Relaxed structures: I4/mcm Nb5Ge3(110) on Ima2 Ca2Al2O5(010)

2 cells of Nb5Ge3(110) on 1 of Ca2Al2O5(010), with [001] along [001]; the film is strained by +1.8% and +0.0% in the plane and −0.4% along its normal. The learned potential PET-MAD placed the film on the substrate, for up to three pairs of terminations. DFT then relaxed up to 6 Å on each side of the interface, with the rest of the substrate held and the rest of the film rigid, and the same atoms of each slab alone.

The interface (28 Al, 28 Ca, 24 Ge, 40 Nb and 70 O atoms), relaxed in r2SCAN+rVV10:
190
Lattice="5.2142 0 0 0 14.3772 0 0 0 46.08" pbc="T T F"
O 1.18 7.242 6.531
O 1.181 14.325 6.532
O 0.648 10.782 6.878
O 2.862 2.013 7.276
O 2.862 5.177 7.269
Al 2.284 10.78 7.306
Ca 5.212 1.569 7.404
Ca 5.211 5.621 7.392
Ca 5.213 8.822 7.617
Ca 5.213 12.743 7.617
Al 2.467 0.213 7.696
Al 2.467 6.979 7.695
O 2.881 9.244 7.801
O 2.881 12.314 7.804
Al 2.478 3.597 7.93
O 0.705 3.598 8.278
O 3.99 0.144 8.797
O 3.99 7.039 8.799
O 1.393 0.234 9.104
O 1.393 6.954 9.104
O 3.278 3.597 9.523
Al 5.033 3.596 9.857
O 0.16 9.209 9.966
O 0.159 12.358 9.966
Ca 2.641 8.728 10.115
Ca 2.642 12.837 10.114
Al 0.059 7.196 10.291
Al 0.059 14.366 10.292
Ca 2.648 1.59 10.456
Ca 2.646 5.601 10.457
O 0.1 2.046 10.602
O 0.103 5.143 10.607
Al 5.027 10.783 10.663
O 3.263 10.783 11.008
O 3.935 7.336 11.577
O 3.934 14.229 11.577
O 1.328 7.34 11.693
O 1.328 14.226 11.693
O 0.645 10.783 12.247
Al 2.401 10.783 12.579
O 2.733 2.027 12.684
O 2.733 5.162 12.684
Ca 0.016 1.544 12.852
Ca 0.016 5.645 12.852
Al 2.657 0 12.98
Al 2.657 7.189 12.98
Ca 0.016 8.732 13.108
Ca 0.016 12.834 13.108
O 2.733 9.216 13.275
O 2.733 12.35 13.275
Al 2.401 3.594 13.381
O 0.645 3.594 13.713
O 1.347 0.146 14.315
O 3.955 0.146 14.341
O 1.347 7.043 14.315
O 3.955 7.043 14.341
O 3.252 3.594 14.943
Al 5.008 3.594 15.274
O 0.126 9.216 15.38
O 0.126 12.35 15.38
Ca 2.623 8.732 15.547
Ca 2.623 12.834 15.547
Al 0.05 0 15.675
Al 0.05 7.189 15.675
Ca 2.623 1.544 15.804
Ca 2.623 5.645 15.804
O 0.126 2.027 15.971
O 0.126 5.162 15.971
Al 5.008 10.783 16.077
O 3.252 10.783 16.408
O 1.347 7.335 17.036
O 3.955 7.335 17.01
O 1.347 14.231 17.036
O 3.955 14.231 17.01
O 0.645 10.783 17.638
Al 2.401 10.783 17.97
O 2.733 2.027 18.076
O 2.733 5.162 18.076
Ca 0.016 1.544 18.243
Ca 0.016 5.645 18.243
Al 2.657 0 18.371
Al 2.657 7.189 18.371
Ca 0.016 8.732 18.499
Ca 0.016 12.834 18.499
O 2.733 9.216 18.666
O 2.733 12.35 18.666
Al 2.401 3.594 18.772
O 0.645 3.594 19.104
O 1.305 7.042 19.634
O 3.961 0.149 19.745
O 1.354 0.157 19.704
O 3.913 7.062 19.791
O 3.26 3.562 20.313
Al 5.008 3.581 20.661
O 0.099 9.192 20.771
O 0.158 12.316 20.779
Ca 2.641 8.777 20.943
Ca 2.656 12.832 20.946
Ca 2.577 5.593 21.035
Al 0.072 0.054 21.078
Al 0.053 7.218 21.079
Ca 2.644 1.567 21.236
O 0.086 5.185 21.282
O 0.146 2.039 21.382
Al 5.058 10.757 21.524
O 3.306 10.785 21.889
O 1.456 7.29 22.226
O 1.373 14.27 22.404
O 4.006 14.262 22.431
O 4.019 7.358 22.658
O 0.756 10.75 23.049
O 2.797 5.002 23.336
O 2.871 1.97 23.542
Ca 5.146 5.404 23.532
Al 2.479 10.925 23.459
Al 2.531 6.825 23.564
Al 2.64 0.057 23.714
Ca 0.025 1.533 23.755
Ca 0.077 12.848 23.895
O 2.825 12.552 24.006
Ca 0.021 8.842 24.302
O 0.717 3.51 24.359
Al 2.509 3.505 24.392
O 2.966 9.606 24.472
O 1.199 6.923 24.711
O 1.439 0.042 25.131
Nb 2.899 13.104 26.267
Nb 0.515 3.556 26.42
Nb 2.948 10.195 26.441
Ge 3.254 4.92 26.517
Ge 0.257 11.665 26.51
Nb 0.612 6.326 26.556
Nb 0.269 0.01 27.017
Nb 3.134 2.302 27.357
Nb 3.161 7.36 27.589
Nb 0.43 9.277 27.645
Ge 0.499 2.284 28.746
Ge 2.97 14.323 28.704
Nb 1.792 4.702 28.91
Nb 4.394 4.688 28.947
Nb 1.675 11.961 28.864
Nb 4.282 11.969 28.896
Ge 0.465 7.035 29.048
Ge 2.993 9.614 28.992
Nb 3.06 2.172 30.246
Nb 0.388 0.106 30.252
Nb 3.063 7.275 30.343
Nb 0.41 9.417 30.343
Ge 0.409 11.956 31.246
Ge 3.061 4.715 31.269
Nb 3.02 13.417 31.346
Nb 0.448 3.26 31.367
Nb 0.448 6.182 31.498
Nb 3.021 10.491 31.465
Ge 1.731 1.145 32.464
Ge 4.338 1.144 32.465
Ge 1.731 8.333 32.465
Ge 4.338 8.334 32.464
Nb 3.035 3.286 33.513
Nb 3.034 6.191 33.513
Nb 0.427 10.475 33.513
Nb 0.427 13.38 33.513
Ge 0.427 4.739 33.674
Ge 3.034 11.928 33.674
Nb 3.033 0.092 34.586
Nb 0.425 2.2 34.586
Nb 0.426 7.28 34.586
Nb 3.032 9.389 34.586
Ge 3.031 2.365 36.035
Ge 3.031 7.114 36.033
Ge 0.423 9.554 36.035
Ge 0.424 14.303 36.033
Nb 1.719 4.739 36.056
Nb 4.346 4.739 36.056
Nb 1.738 11.927 36.056
Nb 4.326 11.928 36.056
Nb 3.04 0.068 37.432
Nb 0.428 2.218 37.431
Nb 0.433 7.256 37.432
Nb 3.035 9.407 37.431
Nb 3.04 3.26 38.534
Ge 0.428 4.737 38.468
Nb 3.04 6.221 38.534
Nb 0.432 10.448 38.534
Ge 3.035 11.926 38.468
Nb 0.433 13.41 38.534
Ge 1.735 1.148 39.566
Ge 4.338 1.146 39.569
Ge 1.73 8.335 39.569
Ge 4.342 8.337 39.566

The strained slab of I4/mcm Nb5Ge3(110) alone (24 Ge and 40 Nb atoms), relaxed in r2SCAN+rVV10:
64
Lattice="5.2142 0 0 0 14.3772 0 0 0 26.88" pbc="T T F"
Nb 0.446 3.385 6.935
Ge 3.054 4.732 6.853
Nb 0.446 6.072 6.936
Nb 3.053 10.574 6.935
Ge 0.446 11.92 6.853
Nb 3.053 13.26 6.936
Nb 0.448 0.043 7.958
Nb 3.054 2.233 7.961
Nb 3.055 7.231 7.958
Nb 0.447 9.422 7.961
Ge 0.447 2.371 9.328
Nb 1.758 4.731 9.346
Nb 4.35 4.731 9.346
Ge 0.447 7.092 9.328
Ge 3.054 9.56 9.328
Nb 1.743 11.92 9.346
Nb 4.365 11.92 9.346
Ge 3.054 14.28 9.328
Nb 0.447 0.077 10.738
Nb 3.054 2.198 10.739
Nb 3.054 7.265 10.738
Nb 0.447 9.386 10.739
Ge 3.054 4.732 11.704
Ge 0.446 11.92 11.704
Nb 0.446 3.27 11.868
Nb 0.446 6.193 11.868
Nb 3.053 10.458 11.868
Nb 3.053 13.382 11.868
Ge 1.75 1.138 12.905
Ge 4.357 1.137 12.905
Ge 1.75 8.325 12.905
Ge 4.357 8.326 12.905
Nb 3.054 3.279 13.954
Nb 3.053 6.184 13.954
Nb 0.447 10.467 13.954
Nb 0.446 13.373 13.954
Ge 0.446 4.731 14.115
Ge 3.053 11.92 14.115
Nb 3.052 0.084 15.027
Nb 0.444 2.192 15.027
Nb 0.445 7.273 15.027
Nb 3.051 9.381 15.027
Ge 3.05 2.357 16.475
Nb 1.738 4.732 16.497
Nb 4.365 4.731 16.497
Ge 3.051 7.107 16.474
Ge 0.443 9.546 16.475
Nb 1.758 11.92 16.497
Nb 4.345 11.921 16.497
Ge 0.444 14.295 16.474
Nb 3.059 0.06 17.873
Nb 0.448 2.211 17.872
Nb 0.452 7.249 17.873
Nb 3.055 9.399 17.872
Ge 0.448 4.73 18.909
Ge 3.055 11.918 18.909
Nb 3.059 3.252 18.975
Nb 3.06 6.214 18.975
Nb 0.452 10.441 18.975
Nb 0.453 13.402 18.975
Ge 1.754 1.141 20.007
Ge 4.357 1.138 20.01
Ge 1.75 8.327 20.01
Ge 4.361 8.329 20.007

The interface (28 Al, 28 Ca, 24 Ge, 40 Nb and 70 O atoms), relaxed in r2SCAN+rVV10:
190
Lattice="5.2142 0 0 0 14.3772 0 0 0 46.08" pbc="T T F"
O 1.18 7.242 6.505
O 1.181 14.325 6.507
O 0.648 10.782 6.852
O 2.862 5.177 7.243
O 2.862 2.013 7.25
Al 2.284 10.78 7.28
Ca 5.212 1.569 7.378
Ca 5.211 5.621 7.366
Ca 5.213 8.822 7.591
Ca 5.213 12.743 7.591
Al 2.467 0.213 7.67
Al 2.467 6.979 7.67
O 2.881 9.244 7.775
O 2.881 12.314 7.778
Al 2.478 3.597 7.904
O 0.705 3.598 8.253
O 3.99 0.144 8.771
O 3.99 7.039 8.773
O 1.393 0.234 9.079
O 1.393 6.954 9.078
O 3.278 3.597 9.497
Al 5.033 3.596 9.831
O 0.16 9.209 9.94
O 0.159 12.358 9.94
Ca 2.641 8.728 10.089
Ca 2.642 12.837 10.088
Al 0.059 7.196 10.265
Al 0.059 14.366 10.266
Ca 2.648 1.59 10.431
Ca 2.646 5.601 10.431
O 0.1 2.046 10.577
O 0.103 5.143 10.581
Al 5.027 10.783 10.637
O 3.263 10.783 10.982
O 3.935 7.336 11.551
O 3.934 14.229 11.551
O 1.328 7.34 11.667
O 1.328 14.226 11.667
O 0.645 10.783 12.221
Al 2.401 10.783 12.553
O 2.733 2.027 12.659
O 2.733 5.162 12.659
Ca 0.016 1.544 12.826
Ca 0.016 5.645 12.826
Al 2.657 0 12.954
Al 2.657 7.189 12.954
Ca 0.016 8.732 13.082
Ca 0.016 12.834 13.082
O 2.733 9.216 13.249
O 2.733 12.35 13.249
Al 2.401 3.594 13.355
O 0.645 3.594 13.687
O 1.347 0.146 14.289
O 3.955 0.146 14.315
O 1.347 7.043 14.289
O 3.955 7.043 14.315
O 3.252 3.594 14.917
Al 5.008 3.594 15.248
O 0.126 9.216 15.354
O 0.126 12.35 15.354
Ca 2.623 8.732 15.521
Ca 2.623 12.834 15.521
Al 0.05 0 15.65
Al 0.05 7.189 15.65
Ca 2.623 1.544 15.778
Ca 2.623 5.645 15.778
O 0.126 2.027 15.945
O 0.126 5.162 15.945
Al 5.008 10.783 16.051
O 3.252 10.783 16.382
O 1.347 7.335 17.01
O 3.955 7.335 16.985
O 1.347 14.231 17.01
O 3.955 14.231 16.985
O 0.645 10.783 17.612
Al 2.401 10.783 17.944
O 2.733 2.027 18.05
O 2.733 5.162 18.05
Ca 0.016 1.544 18.217
Ca 0.016 5.645 18.217
Al 2.657 0 18.345
Al 2.657 7.189 18.345
Ca 0.016 8.732 18.473
Ca 0.016 12.834 18.473
O 2.733 9.216 18.641
O 2.733 12.35 18.641
Al 2.401 3.594 18.746
O 0.645 3.594 19.078
O 3.956 0.04 19.642
O 1.323 7.034 19.644
O 1.374 0.111 19.688
O 3.891 7.151 19.711
O 3.285 3.604 20.282
Al 5.111 3.632 20.748
O 0.169 9.184 20.714
Al 0.043 0.075 20.942
Ca 2.576 8.75 20.876
O 0.193 12.307 20.868
Al 0.007 7.195 20.986
Ca 2.639 12.781 20.957
Ca 2.664 1.602 21.082
O 5.097 1.894 21.061
O 5.022 5.361 21.148
Ca 2.618 5.582 21.073
Al 5.052 10.697 21.486
O 3.33 10.665 21.929
O 1.314 7.233 22.32
O 4.014 14.234 22.26
O 1.094 3.645 22.437
O 1.362 0.122 22.451
O 3.983 7.438 22.515
O 0.703 10.637 23.032
Ca 0.033 1.733 23.33
Ca 0.007 5.513 23.441
Al 2.436 10.781 23.495
Ca 0.154 12.807 23.539
O 2.955 1.986 23.592
O 2.937 5.258 23.601
Al 2.552 7.168 23.565
O 2.474 12.569 23.609
Al 2.837 14.37 23.585
Al 2.273 3.61 23.776
Ca 5.157 8.769 23.993
O 2.534 8.995 24.133
O 4.218 14.373 24.929
O 1.449 7.002 25.025
Ge 0.589 3.526 25.681
Ge 3.481 10.924 25.844
Nb 2.151 8.639 26.346
Nb 4.384 1.438 26.561
Nb 1.957 5.709 26.59
Ge 1.78 0.032 26.692
Ge 4.406 7.14 26.694
Nb 4.563 13.091 26.659
Nb 4.431 4.602 27.625
Nb 4.822 9.672 27.619
Nb 1.839 11.858 27.646
Nb 2.035 2.544 27.673
Nb 0.637 7.175 29.02
Ge 2.064 9.504 28.981
Nb 3.221 14.363 29.042
Ge 4.567 2.348 29.062
Ge 1.899 4.799 29.081
Nb 3.248 7.136 29.088
Ge 4.526 11.976 29.078
Nb 0.61 14.358 29.118
Nb 1.941 2.517 30.503
Nb 4.536 4.637 30.49
Nb 4.564 9.701 30.5
Nb 1.928 11.792 30.468
Ge 4.552 7.164 31.429
Ge 1.945 14.353 31.429
Nb 4.551 1.428 31.59
Nb 1.946 5.711 31.591
Nb 1.944 8.617 31.59
Nb 4.553 12.9 31.591
Ge 0.642 3.569 32.639
Ge 3.249 3.57 32.638
Ge 0.642 10.759 32.638
Ge 3.249 10.758 32.639
Nb 1.945 1.428 33.687
Nb 4.553 5.711 33.688
Nb 4.552 8.617 33.687
Nb 1.946 12.9 33.688
Ge 1.945 7.164 33.849
Ge 4.552 14.353 33.849
Nb 4.559 2.513 34.769
Nb 1.933 4.629 34.768
Nb 1.952 9.701 34.769
Nb 4.541 11.817 34.768
Ge 1.978 2.35 36.194
Ge 4.51 4.79 36.197
Nb 0.649 7.158 36.246
Nb 3.24 7.17 36.244
Ge 4.585 9.538 36.194
Ge 1.903 11.979 36.197
Nb 3.256 14.347 36.246
Nb 0.632 14.358 36.244
Nb 4.651 2.507 37.606
Nb 1.855 4.631 37.607
Nb 2.044 9.696 37.606
Nb 4.463 11.82 37.607
Nb 1.931 1.44 38.668
Nb 4.589 5.701 38.67
Ge 1.952 7.164 38.661
Nb 4.538 8.629 38.668
Nb 1.982 12.889 38.67
Ge 4.559 14.353 38.661
Ge 3.252 3.573 39.592
Ge 0.645 10.761 39.592

The strained slab of I4/mcm Nb5Ge3(110) alone (24 Ge and 40 Nb atoms), relaxed in r2SCAN+rVV10:
64
Lattice="5.2142 0 0 0 14.3772 0 0 0 28" pbc="T T F"
Ge 0.631 3.56 7.05
Ge 3.239 10.748 7.05
Ge 4.543 7.154 7.942
Ge 1.936 14.342 7.942
Nb 4.529 1.434 7.963
Nb 1.952 5.684 7.963
Nb 1.922 8.623 7.964
Nb 4.559 12.872 7.963
Nb 2.044 2.493 9.015
Nb 4.434 4.626 9.016
Nb 4.651 9.682 9.015
Nb 1.827 11.814 9.016
Ge 4.594 2.327 10.424
Ge 1.884 4.792 10.424
Nb 3.242 7.138 10.421
Nb 0.629 7.17 10.422
Ge 1.987 9.515 10.424
Ge 4.491 11.98 10.424
Nb 0.635 14.326 10.421
Nb 3.236 14.358 10.422
Nb 1.933 2.51 11.855
Nb 4.545 4.609 11.855
Nb 4.54 9.699 11.855
Nb 1.938 11.797 11.855
Ge 4.542 7.154 12.79
Ge 1.935 14.342 12.79
Nb 4.541 1.418 12.952
Nb 1.936 5.701 12.952
Nb 1.934 8.607 12.952
Nb 4.543 12.89 12.952
Ge 0.632 3.559 14.001
Ge 3.239 3.56 14
Ge 0.631 10.749 14
Ge 3.239 10.748 14.001
Nb 1.935 1.418 15.049
Nb 4.543 5.701 15.049
Nb 4.542 8.606 15.049
Nb 1.935 12.89 15.049
Ge 1.935 7.154 15.21
Ge 4.542 14.342 15.21
Nb 4.549 2.502 16.13
Nb 1.923 4.618 16.129
Nb 1.942 9.691 16.13
Nb 4.53 11.807 16.129
Ge 1.968 2.34 17.556
Ge 4.5 4.78 17.559
Nb 0.639 7.148 17.607
Nb 3.229 7.16 17.605
Ge 4.575 9.528 17.556
Ge 1.893 11.968 17.559
Nb 0.622 14.348 17.605
Nb 3.246 14.336 17.607
Nb 4.641 2.497 18.968
Nb 1.845 4.621 18.968
Nb 2.034 9.685 18.968
Nb 4.452 11.809 18.968
Nb 1.921 1.43 20.029
Nb 4.579 5.691 20.032
Ge 1.942 7.154 20.023
Nb 4.528 8.618 20.029
Nb 1.972 12.879 20.032
Ge 4.549 14.342 20.023
Ge 3.242 3.563 20.954
Ge 0.635 10.751 20.954

The interface (28 Al, 28 Ca, 24 Ge, 40 Nb and 70 O atoms), relaxed in r2SCAN+rVV10:
190
Lattice="5.2142 0 0 0 14.3772 0 0 0 46.08" pbc="T T F"
O 1.18 7.242 6.789
O 1.181 14.325 6.79
O 0.648 10.782 7.135
O 2.862 2.013 7.534
O 2.862 5.177 7.527
Al 2.284 10.78 7.564
Ca 5.212 1.569 7.662
Ca 5.211 5.621 7.65
Ca 5.213 8.822 7.875
Ca 5.213 12.743 7.875
Al 2.467 0.213 7.954
Al 2.467 6.979 7.953
O 2.881 9.244 8.059
O 2.881 12.314 8.062
Al 2.478 3.597 8.188
O 0.705 3.598 8.536
O 3.99 0.144 9.055
O 3.99 7.039 9.056
O 1.393 0.234 9.363
O 1.393 6.954 9.362
O 3.278 3.597 9.781
Al 5.033 3.596 10.115
O 0.16 9.209 10.224
O 0.159 12.358 10.224
Ca 2.641 8.728 10.373
Ca 2.642 12.837 10.372
Al 0.059 7.196 10.549
Al 0.059 14.366 10.55
Ca 2.648 1.59 10.714
Ca 2.646 5.601 10.715
O 0.1 2.046 10.86
O 0.103 5.143 10.865
Al 5.027 10.783 10.921
O 3.263 10.783 11.266
O 3.935 7.336 11.835
O 3.934 14.229 11.835
O 1.328 7.34 11.951
O 1.328 14.226 11.951
O 0.645 10.783 12.505
Al 2.401 10.783 12.837
O 2.733 2.027 12.943
O 2.733 5.162 12.943
Ca 0.016 1.544 13.11
Ca 0.016 5.645 13.11
Al 2.657 0 13.238
Al 2.657 7.189 13.238
Ca 0.016 8.732 13.366
Ca 0.016 12.834 13.366
O 2.733 9.216 13.533
O 2.733 12.35 13.533
Al 2.401 3.594 13.639
O 0.645 3.594 13.971
O 1.347 0.146 14.573
O 3.955 0.146 14.599
O 1.347 7.043 14.573
O 3.955 7.043 14.599
O 3.252 3.594 15.201
Al 5.008 3.594 15.532
O 0.126 9.216 15.638
O 0.126 12.35 15.638
Ca 2.623 8.732 15.805
Ca 2.623 12.834 15.805
Al 0.05 0 15.934
Al 0.05 7.189 15.934
Ca 2.623 1.544 16.062
Ca 2.623 5.645 16.062
O 0.126 2.027 16.229
O 0.126 5.162 16.229
Al 5.008 10.783 16.335
O 3.252 10.783 16.666
O 1.347 7.335 17.294
O 3.955 7.335 17.268
O 1.347 14.231 17.294
O 3.955 14.231 17.268
O 0.645 10.783 17.896
Al 2.401 10.783 18.228
O 2.733 2.027 18.334
O 2.733 5.162 18.334
Ca 0.016 1.544 18.501
Ca 0.016 5.645 18.501
Al 2.657 0 18.629
Al 2.657 7.189 18.629
Ca 0.016 8.732 18.757
Ca 0.016 12.834 18.757
O 2.733 9.216 18.924
O 2.733 12.35 18.924
Al 2.401 3.594 19.03
O 0.645 3.594 19.362
O 1.344 7.06 19.929
O 3.924 7.161 19.943
O 3.917 0.046 19.992
O 1.35 0.123 19.953
O 3.283 3.568 20.578
O 0.208 9.282 21.034
O 0.162 12.379 20.994
Al 5.115 3.581 21.052
Al 0.025 7.149 21.22
Ca 2.619 8.844 21.179
Ca 2.624 12.769 21.2
Ca 2.652 1.56 21.325
Ca 2.645 5.603 21.283
Al 0.04 14.356 21.291
O 5.137 1.836 21.427
O 5.042 5.324 21.371
Al 5.115 10.845 21.753
O 3.433 10.812 22.309
O 1.288 7.193 22.587
O 4.013 7.428 22.577
O 1.335 14.265 22.71
O 1.022 3.647 22.797
O 4.053 14.132 22.765
O 0.873 10.913 23.223
O 2.929 1.949 23.623
Ca 0.057 1.757 23.707
Ca 0.005 5.511 23.723
Al 2.667 7.22 23.655
O 2.835 5.403 23.789
Al 2.668 0.028 23.858
Al 2.545 10.762 23.899
Al 2.372 3.632 23.967
Ca 0.09 8.818 23.959
O 2.511 8.911 24.114
Ca 0.081 12.755 24.269
O 2.772 12.593 24.446
O 2.009 0.238 25.558
O 5.193 7.115 25.593
Ge 1.192 3.613 26.178
Ge 3.844 3.582 26.177
Ge 3.881 10.551 26.181
Ge 1.228 10.616 26.329
Nb 2.607 12.86 26.766
Nb 2.479 1.408 27.166
Nb 5.114 5.736 27.17
Nb 5.143 8.495 27.231
Ge 4.904 14.331 27.269
Ge 2.562 7.117 27.414
Nb 5.128 2.479 28.263
Nb 2.532 4.608 28.283
Nb 2.584 9.615 28.324
Nb 5.089 11.812 28.254
Ge 2.504 11.999 29.584
Nb 1.169 14.354 29.622
Ge 2.501 2.354 29.698
Ge 5.127 4.764 29.68
Nb 1.216 7.139 29.725
Ge 5.146 9.536 29.702
Nb 3.787 14.354 29.704
Nb 3.841 7.144 29.754
Nb 5.097 2.497 31.135
Nb 2.516 9.721 31.139
Nb 5.108 11.828 31.126
Nb 2.515 4.618 31.153
Ge 2.508 7.161 32.061
Ge 5.115 14.349 32.061
Nb 2.508 1.425 32.223
Nb 5.117 5.708 32.223
Nb 5.115 8.613 32.223
Nb 2.509 12.896 32.223
Ge 1.205 3.567 33.271
Ge 3.812 3.566 33.272
Ge 1.205 10.754 33.272
Ge 3.812 10.755 33.271
Nb 5.115 1.425 34.32
Nb 2.509 5.708 34.32
Nb 2.508 8.613 34.32
Nb 5.116 12.896 34.32
Ge 5.115 7.161 34.481
Ge 2.508 14.349 34.481
Nb 2.507 2.509 35.415
Nb 5.113 4.625 35.415
Nb 5.114 9.697 35.415
Nb 2.506 11.814 35.415
Ge 5.112 2.352 36.827
Ge 2.504 4.781 36.828
Ge 2.505 9.541 36.827
Ge 5.111 11.97 36.828
Nb 1.201 7.16 36.867
Nb 3.813 7.159 36.869
Nb 1.206 14.348 36.869
Nb 3.808 14.349 36.867
Nb 2.518 2.484 38.232
Nb 5.118 4.652 38.228
Nb 5.125 9.672 38.232
Nb 2.511 11.84 38.228
Nb 5.12 1.312 39.215
Nb 2.516 5.805 39.228
Nb 2.513 8.501 39.215
Nb 5.123 12.993 39.228
Ge 5.122 7.158 39.312
Ge 2.515 14.347 39.312

The strained slab of I4/mcm Nb5Ge3(110) alone (24 Ge and 40 Nb atoms), relaxed in r2SCAN+rVV10:
64
Lattice="5.2142 0 0 0 14.3772 0 0 0 26.88" pbc="T T F"
Ge 1.225 3.569 6.83
Ge 3.832 3.569 6.827
Ge 1.225 10.757 6.827
Ge 3.832 10.757 6.83
Nb 2.529 1.454 7.915
Nb 5.135 5.684 7.915
Ge 2.528 7.163 7.929
Nb 5.136 8.642 7.915
Nb 2.528 12.873 7.915
Ge 5.135 14.352 7.929
Nb 5.136 2.49 8.961
Nb 2.528 4.648 8.961
Nb 2.528 9.678 8.961
Nb 5.135 11.836 8.961
Ge 2.528 2.355 10.386
Ge 5.135 4.782 10.386
Nb 1.224 7.163 10.388
Nb 3.831 7.163 10.389
Ge 5.135 9.544 10.386
Ge 2.528 11.97 10.386
Nb 1.224 14.352 10.389
Nb 3.831 14.351 10.388
Nb 5.134 2.514 11.84
Nb 2.528 4.622 11.839
Nb 2.527 9.703 11.84
Nb 5.135 11.81 11.839
Ge 2.527 7.163 12.761
Ge 5.134 14.351 12.761
Nb 2.526 1.427 12.923
Nb 5.135 5.71 12.923
Nb 5.133 8.615 12.923
Nb 2.528 12.899 12.923
Ge 1.224 3.569 13.971
Ge 3.831 3.568 13.971
Ge 1.224 10.756 13.971
Ge 3.831 10.758 13.971
Nb 5.134 1.427 15.019
Nb 2.527 5.71 15.02
Nb 2.527 8.615 15.019
Nb 5.135 12.899 15.02
Ge 5.134 7.163 15.181
Ge 2.527 14.351 15.181
Nb 2.526 2.51 16.115
Nb 5.131 4.628 16.115
Nb 5.133 9.699 16.115
Nb 2.524 11.816 16.115
Ge 5.13 2.354 17.527
Ge 2.522 4.783 17.527
Ge 2.523 9.543 17.527
Ge 5.129 11.972 17.527
Nb 1.219 7.162 17.567
Nb 3.831 7.161 17.569
Nb 1.224 14.35 17.569
Nb 3.826 14.351 17.567
Nb 2.536 2.486 18.932
Nb 5.137 4.654 18.928
Nb 5.143 9.674 18.932
Nb 2.53 11.842 18.928
Nb 5.138 1.314 19.915
Nb 2.535 5.807 19.928
Nb 2.531 8.502 19.915
Nb 5.142 12.995 19.928
Ge 5.141 7.16 20.012
Ge 2.534 14.349 20.012
